Relaxed structures from a DFT study of SiH3Cl adsorbed on Mo/Si-terminated tetragonal MoSi2(110)

They can include metastable forms and reference structures, such as a clean host or a free molecule. Learned potentials proposed many of the starting structures, and made any amorphous part.

A slab (ClH3Mo28Si57), relaxed in rev-vdW-DF2 with the first 42 atoms held:
89
Lattice="12.0174 0 0 -6.0044 10.4182 0 0 0 22.5" pbc="T T F"
Si 10.746 0.245 6
Mo 8.155 0.744 6
Si 5.564 1.243 6
Si 3.021 1.733 6
Mo 0.43 2.232 6
Si 9.857 2.732 6
Si 7.314 3.222 6
Mo 4.723 3.721 6
Si 2.132 4.22 6
Si -0.411 4.71 6
Mo -3.002 5.209 6
Si 6.424 5.708 6
Si 3.881 6.198 6
Mo 1.29 6.697 6
Si -1.301 7.197 6
Si -3.844 7.686 6
Mo 5.583 8.186 6
Si 2.992 8.685 6
Si 0.449 9.175 6
Mo -2.142 9.674 6
Si -4.733 10.173 6
Mo 0 0 8.274
Si 9.426 0.499 8.274
Si 6.884 0.989 8.274
Mo 4.293 1.488 8.274
Si 1.702 1.988 8.274
Si -0.841 2.477 8.274
Mo 8.585 2.977 8.274
Si 5.994 3.476 8.274
Si 3.451 3.966 8.274
Mo 0.86 4.465 8.274
Si -1.731 4.964 8.274
Si 7.744 5.454 8.274
Mo 5.153 5.953 8.274
Si 2.562 6.452 8.274
Si 0.019 6.942 8.274
Mo -2.572 7.441 8.274
Si 6.854 7.941 8.274
Si 4.312 8.431 8.274
Mo 1.721 8.93 8.274
Si -0.871 9.429 8.274
Si -3.413 9.919 8.274
Si 10.771 0.243 10.53
Mo 8.157 0.754 10.528
Si 5.539 1.25 10.533
Mo 0.434 2.235 10.517
Mo 4.719 3.725 10.517
Mo 9.011 5.185 10.543
Mo 1.293 6.714 10.528
Mo 5.584 8.186 10.512
Mo -2.142 9.672 10.518
Si 3.01 1.736 10.569
Si 9.867 2.725 10.575
Si 7.301 3.218 10.575
Si 2.132 4.229 10.567
Si -0.41 4.713 10.569
Si 6.422 5.706 10.572
Si 3.879 6.203 10.57
Si -1.303 7.193 10.575
Si -3.841 7.678 10.574
Si 2.995 8.684 10.579
Si 0.444 9.173 10.581
Si -4.721 10.168 10.564
Mo 0.019 0.003 12.703
Si 9.526 0.477 12.713
Si 6.787 1 12.708
Mo 4.279 1.492 12.71
Mo 0.862 4.483 12.715
Mo 5.153 5.963 12.723
Mo -2.581 7.407 12.73
Si 1.665 2.001 12.845
Mo 8.565 2.877 12.818
Si 3.468 3.967 12.832
Si -1.743 4.973 12.838
Si 7.754 5.455 12.841
Si 2.532 6.47 12.84
Si 0.062 6.946 12.846
Si 6.827 7.952 12.835
Si 4.36 8.42 12.826
Mo 1.729 8.975 12.768
Si -0.931 9.413 12.838
Si -3.375 9.905 12.84
Si -0.779 2.476 12.86
Si 5.933 3.494 12.856
H 8.664 3.424 14.543
Si 8.349 1.77 15.072
Cl 1.896 9.81 15.2
H 9.555 1.64 15.948
H 7.168 2.084 15.934

A slab (ClH3Mo28Si57), relaxed in rev-vdW-DF2 with the first 42 atoms held:
89
Lattice="12.0174 0 0 -6.0044 10.4182 0 0 0 22.5" pbc="T T F"
Si 10.746 0.245 6
Mo 8.155 0.744 6
Si 5.564 1.243 6
Si 3.021 1.733 6
Mo 0.43 2.232 6
Si 9.857 2.732 6
Si 7.314 3.222 6
Mo 4.723 3.721 6
Si 2.132 4.22 6
Si -0.411 4.71 6
Mo -3.002 5.209 6
Si 6.424 5.708 6
Si 3.881 6.198 6
Mo 1.29 6.697 6
Si -1.301 7.197 6
Si -3.844 7.686 6
Mo 5.583 8.186 6
Si 2.992 8.685 6
Si 0.449 9.175 6
Mo -2.142 9.674 6
Si -4.733 10.173 6
Mo 0 0 8.274
Si 9.426 0.499 8.274
Si 6.884 0.989 8.274
Mo 4.293 1.488 8.274
Si 1.702 1.988 8.274
Si -0.841 2.477 8.274
Mo 8.585 2.977 8.274
Si 5.994 3.476 8.274
Si 3.451 3.966 8.274
Mo 0.86 4.465 8.274
Si -1.731 4.964 8.274
Si 7.744 5.454 8.274
Mo 5.153 5.953 8.274
Si 2.562 6.452 8.274
Si 0.019 6.942 8.274
Mo -2.572 7.441 8.274
Si 6.854 7.941 8.274
Si 4.312 8.431 8.274
Mo 1.721 8.93 8.274
Si -0.871 9.429 8.274
Si -3.413 9.919 8.274
Mo 8.159 0.748 10.515
Mo 0.425 2.237 10.512
Mo 4.719 3.689 10.543
Mo -2.999 5.242 10.544
Mo 1.297 6.694 10.513
Mo 5.58 8.182 10.515
Si 0.492 9.168 10.506
Mo -2.144 9.675 10.539
Si -4.77 10.18 10.516
Si 10.729 0.253 10.563
Si 5.583 1.243 10.577
Si 3.001 1.736 10.575
Si 9.853 2.747 10.572
Si 7.315 3.231 10.583
Si 2.134 4.216 10.58
Si -0.412 4.713 10.58
Si 6.424 5.701 10.584
Si 3.885 6.184 10.573
Si -1.281 7.193 10.574
Si -3.863 7.69 10.578
Si 3.012 8.678 10.567
Si -0.736 9.403 12.628
Mo 11.985 0.007 12.7
Mo 8.592 3.006 12.73
Mo 0.861 4.466 12.731
Mo 5.147 5.924 12.732
Mo 1.748 8.926 12.703
Si -3.55 9.947 12.659
Si 9.393 0.516 12.833
Mo 4.276 1.374 12.799
Si -0.833 2.48 12.818
Si 2.553 6.451 12.82
Si 0.076 6.925 12.85
Mo -2.546 7.558 12.798
Si 4.345 8.416 12.835
Si 6.946 1.002 12.856
Si 1.645 2.001 12.859
Si 5.947 3.452 12.87
Si 3.482 3.917 12.869
Si -1.76 5.013 12.867
Si 7.793 5.48 12.874
Si 6.795 7.936 12.864
H 4.254 1.083 14.593
H -2.498 7.821 14.595
Si -2.092 9.65 14.637
H -3.175 9.872 15.642
Cl -0.367 9.306 15.855

A slab (ClH3Mo28Si57), relaxed in rev-vdW-DF2 with the first 42 atoms held:
89
Lattice="12.0174 0 0 -6.0044 10.4182 0 0 0 22.5" pbc="T T F"
Si 10.746 0.245 6
Mo 8.155 0.744 6
Si 5.564 1.243 6
Si 3.021 1.733 6
Mo 0.43 2.232 6
Si 9.857 2.732 6
Si 7.314 3.222 6
Mo 4.723 3.721 6
Si 2.132 4.22 6
Si -0.411 4.71 6
Mo -3.002 5.209 6
Si 6.424 5.708 6
Si 3.881 6.198 6
Mo 1.29 6.697 6
Si -1.301 7.197 6
Si -3.844 7.686 6
Mo 5.583 8.186 6
Si 2.992 8.685 6
Si 0.449 9.175 6
Mo -2.142 9.674 6
Si -4.733 10.173 6
Mo 0 0 8.274
Si 9.426 0.499 8.274
Si 6.884 0.989 8.274
Mo 4.293 1.488 8.274
Si 1.702 1.988 8.274
Si -0.841 2.477 8.274
Mo 8.585 2.977 8.274
Si 5.994 3.476 8.274
Si 3.451 3.966 8.274
Mo 0.86 4.465 8.274
Si -1.731 4.964 8.274
Si 7.744 5.454 8.274
Mo 5.153 5.953 8.274
Si 2.562 6.452 8.274
Si 0.019 6.942 8.274
Mo -2.572 7.441 8.274
Si 6.854 7.941 8.274
Si 4.312 8.431 8.274
Mo 1.721 8.93 8.274
Si -0.871 9.429 8.274
Si -3.413 9.919 8.274
Mo 8.151 0.746 10.515
Mo 0.424 2.25 10.53
Mo 4.732 3.717 10.511
Si 2.143 4.219 10.532
Mo -2.999 5.207 10.524
Mo 1.286 6.675 10.548
Mo 5.582 8.186 10.507
Mo -2.141 9.687 10.53
Si 10.738 0.24 10.565
Si 5.571 1.245 10.576
Si 3.027 1.737 10.569
Si 9.854 2.728 10.575
Si 7.312 3.222 10.568
Si -0.416 4.703 10.567
Si 6.429 5.712 10.561
Si 3.881 6.207 10.567
Si -1.3 7.198 10.569
Si -3.842 7.684 10.567
Si 2.987 8.689 10.57
Si 0.444 9.176 10.577
Si -4.737 10.169 10.565
Mo 8.577 2.978 12.716
Mo 5.157 5.964 12.705
Mo -2.561 7.433 12.716
Mo 1.712 8.939 12.722
Mo 5.999 10.401 12.713
Si 9.383 0.506 12.831
Si 6.892 0.998 12.83
Mo 4.242 1.528 12.774
Si 1.646 1.926 12.773
Si 5.98 3.507 12.833
Si 3.494 4.028 12.754
Mo 0.901 4.412 12.841
Si -1.759 4.96 12.833
Si 7.754 5.445 12.831
Si 0.039 6.954 12.844
Si 6.841 7.943 12.809
Si 4.327 8.421 12.815
Si -3.403 9.874 12.823
Si -0.852 2.435 12.854
Si 2.55 6.497 12.866
Si -0.915 9.46 12.857
H 0.409 4.788 14.537
Si 1.684 3.69 15.13
Cl 3.46 2.043 15.217
H 0.807 2.887 16.035
H 2.443 4.662 15.978
